Relaxed structures from a DFT study of Ta(NMe2)5 adsorbed on α-cristobalite SiO2(101) with 4.9 single silanols per nm²

They can include metastable forms and reference structures, such as a clean host or a free molecule. Learned potentials proposed many of the starting structures, and made any amorphous part.

A slab (C10H46N5O64Si32Ta), relaxed in r2SCAN+rVV10 with the first 40 atoms held:
158
Lattice="12.8567 0 0 -2.0524 12.6918 0 0 0 32" pbc="T T F"
H 7.08 2.814 5
H 3.353 5.987 5
H -0.375 9.16 5
H 8.755 12.333 5
H 1.73 0.184 5.474
H 10.859 3.357 5.474
H 7.132 6.53 5.474
H 3.405 9.703 5.474
O 5.86 1.102 6.332
O 2.133 4.275 6.332
O 11.262 7.448 6.332
O 7.535 10.621 6.332
Si 6.589 2.542 6.355
Si 2.862 5.715 6.355
Si -0.866 8.888 6.355
Si 8.264 12.061 6.355
Si 2.254 0.294 6.843
O 9.267 0.518 6.773
Si 11.383 3.467 6.843
O 5.539 3.691 6.773
Si 7.656 6.64 6.843
O 1.812 6.864 6.773
Si 3.929 9.813 6.843
O 10.941 10.037 6.773
O 0 2.816 6.898
O 9.129 5.989 6.898
O 5.402 9.162 6.898
O 1.675 12.335 6.898
Si 5.232 0.017 7.345
O 2.383 1.84 7.29
Si 1.505 3.19 7.345
O 11.512 5.013 7.29
Si 10.634 6.363 7.345
O 7.785 8.186 7.29
Si 6.907 9.536 7.345
O 4.058 11.358 7.29
O 7.806 2.577 7.414
O 4.078 5.75 7.414
O 0.351 8.923 7.414
O 9.48 12.096 7.414
Si 10.773 11.238 7.843
Si 9.106 1.715 7.852
O 10.406 2.675 7.864
Si 5.377 4.893 7.853
O 6.681 5.846 7.864
Si 1.654 8.067 7.857
O 2.954 9.026 7.863
O -0.772 12.185 7.868
O 5.271 0.683 8.806
O 1.547 3.832 8.824
O 10.7 7.001 8.821
O 6.853 10.127 8.854
O 8.938 1.105 9.339
O 10.5 10.668 9.326
O 5.178 4.329 9.354
O 1.506 7.524 9.375
O 0.142 2.126 10.228
O 9.21 5.352 10.199
Si 4.654 0.418 10.263
Si 0.897 3.558 10.268
Si 10.018 6.756 10.256
O 1.882 11.659 10.253
Si 6.327 9.933 10.372
O 5.568 8.515 10.53
O 3.566 1.566 10.597
O -0.135 4.745 10.623
O 9.034 7.984 10.573
O -0.281 10.195 10.838
Si 11.094 10.834 10.816
O 5.314 11.128 10.783
Si 9.447 1.346 10.859
Si 5.683 4.49 10.884
Si 1.977 7.705 10.917
O 10.918 0.727 11.108
O 7.163 3.868 11.064
O 9.582 2.927 11.155
O 3.45 7.117 11.185
O -1.613 12.389 11.237
O 5.837 0.516 11.345
Si 8.706 4.272 11.298
Si 1.2 10.634 11.294
Si 12.468 1.079 11.354
O 2.059 3.583 11.397
O 5.779 6.025 11.359
O 11.166 6.721 11.397
O 2.042 9.261 11.377
O 7.589 10.005 11.378
Si 4.996 7.43 11.594
Si 3.365 2.691 11.743
O 4.653 3.662 11.827
Si -0.354 5.885 11.753
O 0.903 6.898 11.825
Si 8.849 9.065 11.767
Si 5.063 12.338 11.837
O 8.41 0.623 11.86
O 10.156 10.032 11.853
O 1.171 11.452 12.711
O -0.161 1.753 12.825
O 8.876 4.893 12.789
H 9.751 5.211 13.041
H 0.755 1.751 13.136
O 5.218 7.896 13.116
O 8.644 8.236 13.128
O 3.029 1.962 13.164
O -0.642 5.189 13.197
H 3.359 1.059 13.252
H -0.403 4.26 13.291
H 3.678 5.924 13.348
O 4.683 11.863 13.322
H 0.896 10.963 13.489
H 6.677 10.456 13.578
H 7.207 6.354 13.705
H 4.8 10.987 13.726
H 5.329 4.88 13.899
H 8.027 8.527 13.851
H 2.092 6.369 13.973
H 2.758 9.081 14.029
H 6.901 4.081 14.086
H 8.292 10.687 14.224
C 3.086 5.999 14.254
C 6.212 4.809 14.522
C 7.248 10.483 14.5
H 2.689 10.786 14.511
H 2.948 4.98 14.649
N 6.869 6.127 14.64
C 2.931 9.774 14.852
Ta 5.393 8.009 15.118
H 6.909 11.336 15.098
N 3.703 6.857 15.25
N 7.138 9.212 15.218
H 8.581 5.041 15.26
H 8.767 6.8 15.26
N 4.325 9.738 15.281
H 5.916 4.459 15.509
C 8.08 5.987 15.475
H 9.196 9.163 15.707
H 2.251 9.52 15.677
H 4.25 11.77 15.848
H 1.807 7.206 16.088
C 8.214 9.176 16.202
C 4.537 10.795 16.259
C 2.81 6.888 16.398
H 7.804 6.016 16.527
H 5.581 10.849 16.558
H 2.695 5.893 16.849
H 8.139 8.302 16.84
H 8.194 10.073 16.838
H 5.061 5.514 16.937
N 5.663 7.524 17.079
H 3.17 7.579 17.16
H 3.934 10.622 17.162
C 5.447 6.217 17.669
H 6.202 9.44 17.792
H 6.375 5.809 18.096
C 5.963 8.448 18.159
H 4.726 6.276 18.496
H 6.812 8.097 18.765
H 5.103 8.534 18.839

A slab (C10H46N5O64Si32Ta), relaxed in r2SCAN+rVV10 with the first 40 atoms held:
158
Lattice="12.8567 0 0 -2.0524 12.6918 0 0 0 32" pbc="T T F"
H 7.08 2.814 5
H 3.353 5.987 5
H -0.375 9.16 5
H 8.755 12.333 5
H 1.73 0.184 5.474
H 10.859 3.357 5.474
H 7.132 6.53 5.474
H 3.405 9.703 5.474
O 5.86 1.102 6.332
O 2.133 4.275 6.332
O 11.262 7.448 6.332
O 7.535 10.621 6.332
Si 6.589 2.542 6.355
Si 2.862 5.715 6.355
Si -0.866 8.888 6.355
Si 8.264 12.061 6.355
Si 2.254 0.294 6.843
O 9.267 0.518 6.773
Si 11.383 3.467 6.843
O 5.539 3.691 6.773
Si 7.656 6.64 6.843
O 1.812 6.864 6.773
Si 3.929 9.813 6.843
O 10.941 10.037 6.773
O 0 2.816 6.898
O 9.129 5.989 6.898
O 5.402 9.162 6.898
O 1.675 12.335 6.898
Si 5.232 0.017 7.345
O 2.383 1.84 7.29
Si 1.505 3.19 7.345
O 11.512 5.013 7.29
Si 10.634 6.363 7.345
O 7.785 8.186 7.29
Si 6.907 9.536 7.345
O 4.058 11.358 7.29
O 7.806 2.577 7.414
O 4.078 5.75 7.414
O 0.351 8.923 7.414
O 9.48 12.096 7.414
Si 9.107 1.72 7.85
Si 5.379 4.891 7.844
Si 10.777 11.238 7.848
O 10.407 2.678 7.863
O 6.679 5.85 7.864
Si 1.651 8.066 7.855
O 2.955 9.018 7.863
O -0.776 12.191 7.865
O 5.269 0.677 8.813
O 1.527 3.811 8.835
O 10.71 6.987 8.822
O 6.852 10.171 8.847
O 8.934 1.145 9.348
O 5.196 4.281 9.326
O 10.538 10.655 9.334
O 1.475 7.499 9.361
O 1.783 11.647 10.138
Si 4.594 0.384 10.248
O 0.062 2.134 10.245
O 9.196 5.319 10.192
Si 10.002 6.724 10.236
Si 0.859 3.545 10.275
O 5.463 8.51 10.308
Si 6.254 9.928 10.334
O 8.986 7.942 10.512
O 3.554 1.577 10.591
O -0.146 4.765 10.616
O 5.258 11.089 10.846
Si 9.401 1.359 10.883
Si 5.666 4.489 10.856
Si 1.927 7.708 10.904
Si 11.075 10.829 10.851
O -0.301 10.218 10.981
O 7.143 3.892 11.125
O 10.861 0.728 11.155
O 5.775 6.057 11.213
O 3.388 7.077 11.185
O 9.542 2.928 11.257
Si 8.687 4.29 11.343
O 2.053 9.267 11.301
Si 1.223 10.66 11.307
O -1.679 12.388 11.26
O 5.742 0.417 11.376
Si 12.416 1.082 11.381
O 2.006 3.537 11.416
O 11.125 6.727 11.4
Si 4.944 7.427 11.395
O 7.476 9.893 11.402
Si 3.349 2.693 11.746
Si 8.796 9.017 11.705
O 8.328 0.628 11.828
O 4.608 3.713 11.795
Si -0.388 5.893 11.752
O 0.859 6.919 11.836
O 10.066 10.011 11.823
Si 5.001 12.31 11.899
O 1.338 11.474 12.682
O 8.908 5.012 12.798
O -0.193 1.749 12.85
O 5.208 7.996 12.905
H 9.809 4.952 13.144
H 8.775 7.26 13.091
H 6.148 8.068 13.126
O 8.52 8.192 13.085
H 0.711 1.67 13.184
O 3.059 2.018 13.192
O -0.718 5.174 13.178
H -0.34 4.299 13.321
H 6.575 1.828 13.426
H 1.949 11.282 13.445
O 4.755 11.887 13.422
H 3.708 1.396 13.563
H 3.156 9.098 13.943
H 5.413 3.01 14.014
H 6.772 10.517 13.965
H 8.47 1.033 14.147
H 1.423 9.192 14.168
C 6.098 2.216 14.324
H 4.823 9.384 14.583
C 2.385 9.386 14.658
H 9.835 0.105 14.765
H 7.132 8.967 14.763
C 6.707 9.963 14.899
H 0.405 11.132 14.879
H 6.871 2.677 14.954
N 2.484 10.792 15.039
C 8.966 0.716 15.057
N 5.377 1.176 15.06
N 5.302 9.88 15.331
Ta 4.172 12.03 15.346
H 3.772 2.464 15.539
H 2.429 8.71 15.525
H 9.358 1.608 15.565
C 1.2 11.184 15.631
H 7.293 10.476 15.655
N 6.023 12.668 15.941
C 4.532 1.854 16.041
H 1.236 12.202 16.01
H 5.726 8.071 16.361
C 5.219 9.028 16.527
H 0.91 10.523 16.456
H 4.033 1.146 16.698
H 5.127 2.532 16.669
H 4.182 8.834 16.783
H 7.731 11.908 16.933
C 6.751 12.358 17.153
N 3.7 11.962 17.331
H 5.696 9.535 17.365
H 2.704 10.111 17.443
H 9.016 0.578 17.731
H 6.666 1.121 17.768
H 6.196 11.673 17.789
C 3.004 10.936 18.08
C 6.107 0.331 18.265
H 2.104 11.338 18.568
H 5.2 0.769 18.702
H 3.645 10.537 18.881
H 4.655 12.639 19.101
